Relaxed surfaces of Ni2Se3 (P-31c)

Miller indices refer to the conventional cell with roughly a = 6.2 Å, c = 10.3 Å. A slab's termination, or an adsorbate's site, needn't be the most stable one. Unless it was free, the lattice is the bulk crystal's, which may come from another functional.

A (2-1-14) slab with O added as an adsorbate (40 Ni, 1 O and 60 Se atoms), relaxed in RPBE with the first 54 atoms held:
101
Lattice="10.9572 0 0 0 16.5205 0 0 0 22.7135" pbc="T T F"
Se 7.256 2.617 5.817
Se 0.098 2.844 5.834
Se 3.623 2.974 5.801
Se 3.702 10.877 5.817
Se 10.859 11.104 5.834
Se 7.334 11.235 5.801
Se 3.653 6.048 5.887
Se 7.304 14.308 5.887
Ni 9.115 4.125 6.154
Ni 5.464 4.406 6.23
Ni 1.826 4.493 6.25
Se 7.415 5.771 6.212
Se 10.792 5.796 6.189
Ni 1.842 12.386 6.154
Ni 5.493 12.666 6.23
Ni 9.131 12.753 6.25
Se 3.542 14.031 6.212
Se 0.165 14.056 6.189
Ni 7.311 0.071 6.464
Ni 3.646 8.332 6.464
Se 1.79 0.397 7.792
Se 5.49 0.384 7.834
Se 9.141 0.389 7.831
Se 1.816 8.649 7.831
Se 5.467 8.644 7.834
Se 9.167 8.657 7.792
Ni 3.643 1.997 8.041
Ni 7.314 10.257 8.041
Ni 0.006 2.051 8.148
Ni 9.137 5.969 8.091
Ni 10.952 10.311 8.148
Ni 1.82 14.229 8.091
Ni 7.306 2.036 8.219
Ni 3.651 10.296 8.219
Se 1.837 3.638 8.481
Se 5.476 3.625 8.472
Se 5.481 11.886 8.472
Se 9.12 11.898 8.481
Se 9.14 3.586 8.601
Se 1.817 11.846 8.601
Se 7.303 6.205 9.713
Se 3.655 14.465 9.713
Se 10.939 6.199 9.786
Se 0.018 14.46 9.786
Se 3.66 6.225 9.886
Se 7.297 14.485 9.886
Ni 3.66 3.694 10.107
Ni 1.829 7.796 10.106
Ni 5.479 7.824 10.107
Ni 9.128 7.851 10.108
Ni 7.297 11.954 10.107
Ni 1.829 16.112 10.108
Ni 5.479 16.084 10.107
Ni 9.128 16.056 10.106
Se 3.66 1.166 10.338
Se 7.302 9.418 10.32
Se 10.93 1.181 10.446
Se 0.007 9.444 10.413
Se 7.31 1.177 10.521
Se 3.667 9.447 10.49
Se 1.797 12.004 11.603
Se 9.135 3.829 11.655
Se 5.483 11.951 11.728
Se 9.111 12.017 11.742
Se 1.844 3.798 11.783
Se 5.462 3.791 11.802
Ni 7.302 5.377 12.007
Ni 3.648 13.524 11.962
Ni 10.951 5.383 12.072
Ni 1.812 9.604 12.109
Ni 10.956 13.584 12.065
Ni 9.132 1.476 12.175
Ni 3.647 5.441 12.176
Ni 7.305 13.637 12.167
Se 1.79 7.04 12.421
Se 5.496 7.04 12.373
Se 9.138 7.033 12.372
Se 1.857 15.17 12.386
Se 5.435 15.189 12.378
Se 9.166 15.272 12.421
Ni 7.316 7.318 13.768
Ni 3.658 15.192 13.905
Se 0.111 9.768 14.001
Se 3.552 9.768 13.99
Ni 9.119 11.127 13.96
Ni 5.496 11.168 13.974
Ni 1.821 11.396 14.035
Se 10.799 1.734 14.112
Se 7.403 1.752 14.096
Ni 1.791 3.125 14.097
Ni 5.499 3.22 14.121
Ni 9.111 3.381 14.106
Se 0.042 4.732 14.407
Se 7.305 9.58 14.352
Se 7.316 12.644 14.396
Se 10.879 12.742 14.368
Se 3.695 12.828 14.412
Se 3.621 4.687 14.471
Se 7.289 4.922 14.458
Se 3.659 1.893 14.941
O 3.715 0.1 15

A (2-1-14) slab with O added as an adsorbate (40 Ni, 1 O and 60 Se atoms), relaxed in RPBE with the first 54 atoms held:
101
Lattice="10.9572 0 0 0 16.5205 0 0 0 22.7135" pbc="T T F"
Se 7.256 2.617 5.817
Se 0.098 2.844 5.834
Se 3.623 2.974 5.801
Se 3.702 10.877 5.817
Se 10.859 11.104 5.834
Se 7.334 11.235 5.801
Se 3.653 6.048 5.887
Se 7.304 14.308 5.887
Ni 9.115 4.125 6.154
Ni 5.464 4.406 6.23
Ni 1.826 4.493 6.25
Se 7.415 5.771 6.212
Se 10.792 5.796 6.189
Ni 1.842 12.386 6.154
Ni 5.493 12.666 6.23
Ni 9.131 12.753 6.25
Se 3.542 14.031 6.212
Se 0.165 14.056 6.189
Ni 7.311 0.071 6.464
Ni 3.646 8.332 6.464
Se 1.79 0.397 7.792
Se 5.49 0.384 7.834
Se 9.141 0.389 7.831
Se 1.816 8.649 7.831
Se 5.467 8.644 7.834
Se 9.167 8.657 7.792
Ni 3.643 1.997 8.041
Ni 7.314 10.257 8.041
Ni 0.006 2.051 8.148
Ni 9.137 5.969 8.091
Ni 10.952 10.311 8.148
Ni 1.82 14.229 8.091
Ni 7.306 2.036 8.219
Ni 3.651 10.296 8.219
Se 1.837 3.638 8.481
Se 5.476 3.625 8.472
Se 5.481 11.886 8.472
Se 9.12 11.898 8.481
Se 9.14 3.586 8.601
Se 1.817 11.846 8.601
Se 7.303 6.205 9.713
Se 3.655 14.465 9.713
Se 10.939 6.199 9.786
Se 0.018 14.46 9.786
Se 3.66 6.225 9.886
Se 7.297 14.485 9.886
Ni 3.66 3.694 10.107
Ni 1.829 7.796 10.106
Ni 5.479 7.824 10.107
Ni 9.128 7.851 10.108
Ni 7.297 11.954 10.107
Ni 1.829 16.112 10.108
Ni 5.479 16.084 10.107
Ni 9.128 16.056 10.106
Se 7.297 9.434 10.327
Se 3.668 1.173 10.407
Se 10.892 1.189 10.417
Se 10.932 9.444 10.407
Se 7.325 1.166 10.537
Se 3.668 9.411 10.472
Se 1.828 11.866 11.506
Se 5.495 3.802 11.74
Se 9.141 3.868 11.653
Se 9.16 11.956 11.725
Se 1.83 3.835 11.759
Se 5.531 11.972 11.762
Ni 7.306 5.398 11.998
Ni 10.945 5.42 12.078
Ni 1.79 9.541 12.085
Ni 0.047 13.44 12.083
Ni 3.618 13.369 12.064
Ni 9.1 1.543 12.202
Ni 3.658 5.438 12.187
Ni 7.354 13.613 12.154
Se 1.797 7.048 12.447
Se 5.477 7.054 12.388
Se 9.142 7.057 12.383
Se 5.248 15.139 12.389
Se 9.229 15.175 12.418
Se 1.898 16.103 12.463
O 1.914 14.347 12.739
Ni 3.981 0.497 12.816
Ni 7.309 7.277 13.77
Ni 9.127 11.048 13.935
Se 0.089 9.663 13.988
Se 3.595 9.678 14.015
Ni 5.528 11.045 13.973
Ni 1.837 11.252 14.013
Se 7.426 1.783 14.066
Se 10.787 1.806 14.095
Ni 1.779 3.229 14.077
Ni 5.49 3.272 14.062
Ni 9.104 3.443 14.109
Se 7.331 9.524 14.324
Se 0.018 4.809 14.429
Se 3.744 12.575 14.397
Se 7.337 12.598 14.372
Se 10.895 12.61 14.373
Se 3.634 4.694 14.493
Se 7.262 4.94 14.479
Se 3.66 1.85 14.615

A (2-1-14) slab with O2H added as an adsorbate (1 H, 40 Ni, 2 O and 60 Se atoms), relaxed in RPBE with the first 54 atoms held:
103
Lattice="10.9572 0 0 0 16.5205 0 0 0 22.7135" pbc="T T F"
Se 7.256 2.617 5.817
Se 0.098 2.844 5.834
Se 3.623 2.974 5.801
Se 3.702 10.877 5.817
Se 10.859 11.104 5.834
Se 7.334 11.235 5.801
Se 3.653 6.048 5.887
Se 7.304 14.308 5.887
Ni 9.115 4.125 6.154
Ni 5.464 4.406 6.23
Ni 1.826 4.493 6.25
Se 7.415 5.771 6.212
Se 10.792 5.796 6.189
Ni 1.842 12.386 6.154
Ni 5.493 12.666 6.23
Ni 9.131 12.753 6.25
Se 3.542 14.031 6.212
Se 0.165 14.056 6.189
Ni 7.311 0.071 6.464
Ni 3.646 8.332 6.464
Se 1.79 0.397 7.792
Se 5.49 0.384 7.834
Se 9.141 0.389 7.831
Se 1.816 8.649 7.831
Se 5.467 8.644 7.834
Se 9.167 8.657 7.792
Ni 3.643 1.997 8.041
Ni 7.314 10.257 8.041
Ni 0.006 2.051 8.148
Ni 9.137 5.969 8.091
Ni 10.952 10.311 8.148
Ni 1.82 14.229 8.091
Ni 7.306 2.036 8.219
Ni 3.651 10.296 8.219
Se 1.837 3.638 8.481
Se 5.476 3.625 8.472
Se 5.481 11.886 8.472
Se 9.12 11.898 8.481
Se 9.14 3.586 8.601
Se 1.817 11.846 8.601
Se 7.303 6.205 9.713
Se 3.655 14.465 9.713
Se 10.939 6.199 9.786
Se 0.018 14.46 9.786
Se 3.66 6.225 9.886
Se 7.297 14.485 9.886
Ni 3.66 3.694 10.107
Ni 1.829 7.796 10.106
Ni 5.479 7.824 10.107
Ni 9.128 7.851 10.108
Ni 7.297 11.954 10.107
Ni 1.829 16.112 10.108
Ni 5.479 16.084 10.107
Ni 9.128 16.056 10.106
Se 3.661 1.165 10.342
Se 7.301 9.419 10.319
Se 10.927 1.181 10.45
Se 0.008 9.443 10.409
Se 7.315 1.176 10.521
Se 3.67 9.451 10.49
Se 9.13 3.863 11.638
Se 1.79 11.989 11.603
Se 1.809 3.809 11.748
Se 5.488 11.931 11.724
Se 9.113 12.027 11.743
Se 5.49 3.798 11.762
Ni 7.304 5.403 12.006
Ni 3.65 13.499 11.964
Ni 10.939 5.413 12.067
Ni 1.814 9.58 12.103
Ni 0.005 13.586 12.068
Ni 9.136 1.517 12.177
Ni 3.647 5.422 12.184
Ni 7.299 13.637 12.167
Se 1.802 7.031 12.425
Se 5.484 7.044 12.384
Se 9.15 7.076 12.378
Se 1.886 15.154 12.396
Se 5.421 15.179 12.41
Se 9.167 15.265 12.42
Ni 7.318 7.334 13.758
Se 0.091 9.729 13.985
Se 3.55 9.726 13.982
Ni 5.509 11.122 13.963
Ni 9.121 11.113 13.955
Ni 1.805 11.349 14.036
Ni 3.681 15.036 13.958
Se 7.408 1.809 14.072
Se 10.76 1.801 14.099
Ni 1.694 3.252 14.069
Ni 5.571 3.358 14.084
Ni 9.094 3.448 14.118
Se 10.94 4.838 14.416
Se 7.319 9.57 14.376
Se 7.314 12.624 14.387
Se 3.704 12.722 14.408
Se 10.887 12.723 14.363
Se 3.609 4.715 14.544
Se 7.305 5.001 14.494
Se 3.646 2.185 14.819
O 3.568 16.252 15.327
H 5.264 16.384 16.223
O 4.449 15.887 16.441

A (2-1-14) slab with O2H added as an adsorbate (1 H, 40 Ni, 2 O and 60 Se atoms), relaxed in RPBE with the first 54 atoms held:
103
Lattice="10.9572 0 0 0 16.5205 0 0 0 22.7135" pbc="T T F"
Se 7.256 2.617 5.817
Se 0.098 2.844 5.834
Se 3.623 2.974 5.801
Se 3.702 10.877 5.817
Se 10.859 11.104 5.834
Se 7.334 11.235 5.801
Se 3.653 6.048 5.887
Se 7.304 14.308 5.887
Ni 9.115 4.125 6.154
Ni 5.464 4.406 6.23
Ni 1.826 4.493 6.25
Se 7.415 5.771 6.212
Se 10.792 5.796 6.189
Ni 1.842 12.386 6.154
Ni 5.493 12.666 6.23
Ni 9.131 12.753 6.25
Se 3.542 14.031 6.212
Se 0.165 14.056 6.189
Ni 7.311 0.071 6.464
Ni 3.646 8.332 6.464
Se 1.79 0.397 7.792
Se 5.49 0.384 7.834
Se 9.141 0.389 7.831
Se 1.816 8.649 7.831
Se 5.467 8.644 7.834
Se 9.167 8.657 7.792
Ni 3.643 1.997 8.041
Ni 7.314 10.257 8.041
Ni 0.006 2.051 8.148
Ni 9.137 5.969 8.091
Ni 10.952 10.311 8.148
Ni 1.82 14.229 8.091
Ni 7.306 2.036 8.219
Ni 3.651 10.296 8.219
Se 1.837 3.638 8.481
Se 5.476 3.625 8.472
Se 5.481 11.886 8.472
Se 9.12 11.898 8.481
Se 9.14 3.586 8.601
Se 1.817 11.846 8.601
Se 7.303 6.205 9.713
Se 3.655 14.465 9.713
Se 10.939 6.199 9.786
Se 0.018 14.46 9.786
Se 3.66 6.225 9.886
Se 7.297 14.485 9.886
Ni 3.66 3.694 10.107
Ni 1.829 7.796 10.106
Ni 5.479 7.824 10.107
Ni 9.128 7.851 10.108
Ni 7.297 11.954 10.107
Ni 1.829 16.112 10.108
Ni 5.479 16.084 10.107
Ni 9.128 16.056 10.106
Se 3.662 1.166 10.342
Se 7.299 9.419 10.318
Se 10.928 1.183 10.449
Se 0.008 9.443 10.409
Se 7.316 1.177 10.522
Se 3.668 9.449 10.49
Se 9.137 3.865 11.64
Se 1.785 11.988 11.6
Se 5.48 11.934 11.722
Se 9.098 12.036 11.749
Se 1.817 3.803 11.751
Se 5.499 3.8 11.758
Ni 7.311 5.405 12.006
Ni 3.64 13.499 11.967
Ni 10.948 5.412 12.068
Ni 1.815 9.579 12.105
Ni 10.955 13.584 12.062
Ni 9.133 1.517 12.178
Ni 3.656 5.42 12.182
Ni 7.29 13.649 12.168
Se 1.808 7.031 12.426
Se 5.488 7.044 12.384
Se 9.155 7.077 12.38
Se 1.846 15.161 12.401
Se 5.393 15.183 12.395
Se 9.16 15.274 12.421
Ni 7.322 7.338 13.759
Ni 3.613 15.059 13.943
Se 0.082 9.729 13.986
Se 3.544 9.74 13.985
Ni 5.502 11.137 13.962
Ni 9.112 11.115 13.958
Ni 1.794 11.354 14.033
Se 7.44 1.809 14.068
Se 10.781 1.795 14.101
Ni 1.727 3.226 14.067
Ni 5.595 3.346 14.08
Ni 9.121 3.448 14.117
Se 0.019 4.826 14.417
Se 7.31 9.574 14.382
Se 7.307 12.633 14.384
Se 3.68 12.743 14.415
Se 10.875 12.725 14.362
Se 3.63 4.694 14.535
Se 7.324 4.998 14.489
Se 3.692 2.149 14.801
O 3.827 16.23 15.35
O 2.833 15.978 16.406
H 3.428 15.92 17.181

A (2-1-14) slab (40 Ni and 60 Se atoms), relaxed in RPBE with the first 54 atoms held:
100
Lattice="10.9572 0 0 0 16.5205 0 0 0 22.7135" pbc="T T F"
Se 7.256 2.617 5.817
Se 0.098 2.844 5.834
Se 3.623 2.974 5.801
Se 3.702 10.877 5.817
Se 10.859 11.104 5.834
Se 7.334 11.235 5.801
Se 3.653 6.048 5.887
Se 7.304 14.308 5.887
Ni 9.115 4.125 6.154
Ni 5.464 4.406 6.23
Ni 1.826 4.493 6.25
Se 7.415 5.771 6.212
Se 10.792 5.796 6.189
Ni 1.842 12.386 6.154
Ni 5.493 12.666 6.23
Ni 9.131 12.753 6.25
Se 3.542 14.031 6.212
Se 0.165 14.056 6.189
Ni 7.311 0.071 6.464
Ni 3.646 8.332 6.464
Se 1.79 0.397 7.792
Se 5.49 0.384 7.834
Se 9.141 0.389 7.831
Se 1.816 8.649 7.831
Se 5.467 8.644 7.834
Se 9.167 8.657 7.792
Ni 3.643 1.997 8.041
Ni 7.314 10.257 8.041
Ni 0.006 2.051 8.148
Ni 9.137 5.969 8.091
Ni 10.952 10.311 8.148
Ni 1.82 14.229 8.091
Ni 7.306 2.036 8.219
Ni 3.651 10.296 8.219
Se 1.837 3.638 8.481
Se 5.476 3.625 8.472
Se 5.481 11.886 8.472
Se 9.12 11.898 8.481
Se 9.14 3.586 8.601
Se 1.817 11.846 8.601
Se 7.303 6.205 9.713
Se 3.655 14.465 9.713
Se 10.939 6.199 9.786
Se 0.018 14.46 9.786
Se 3.66 6.225 9.886
Se 7.297 14.485 9.886
Ni 3.66 3.694 10.107
Ni 1.829 7.796 10.106
Ni 5.479 7.824 10.107
Ni 9.128 7.851 10.108
Ni 7.297 11.954 10.107
Ni 1.829 16.112 10.108
Ni 5.479 16.084 10.107
Ni 9.128 16.056 10.106
Se 3.66 1.162 10.324
Se 7.296 9.424 10.328
Se 10.938 1.188 10.428
Se 0.02 9.45 10.428
Se 7.304 1.183 10.502
Se 3.652 9.442 10.499
Se 9.139 3.798 11.62
Se 1.817 12.066 11.612
Se 1.837 3.743 11.733
Se 5.475 3.756 11.743
Se 5.484 12.032 11.743
Se 9.121 12.007 11.73
Ni 7.304 5.347 11.994
Ni 3.649 13.617 11.999
Ni 9.135 1.414 12.132
Ni 0.008 5.331 12.064
Ni 1.82 9.683 12.122
Ni 10.952 13.598 12.065
Ni 3.642 5.387 12.172
Ni 7.314 13.656 12.171
Se 1.791 6.99 12.424
Se 5.49 7.001 12.379
Se 9.139 6.993 12.381
Se 1.81 15.268 12.385
Se 5.47 15.276 12.381
Se 9.166 15.253 12.422
Ni 3.644 15.585 13.746
Ni 7.31 7.307 13.755
Se 7.413 1.616 14.008
Se 10.793 1.59 14.032
Ni 1.833 2.886 13.967
Ni 5.458 2.977 13.988
Se 0.163 9.852 14.021
Se 3.543 9.88 14
Ni 5.497 11.239 13.982
Ni 9.13 11.154 13.96
Ni 9.116 3.262 14.062
Ni 1.842 11.525 14.053
Se 7.303 9.595 14.319
Se 3.657 1.331 14.356
Se 3.622 4.412 14.411
Se 0.102 4.541 14.378
Se 7.256 4.774 14.4
Se 7.333 12.673 14.411
Se 10.858 12.806 14.38
Se 3.703 13.03 14.394
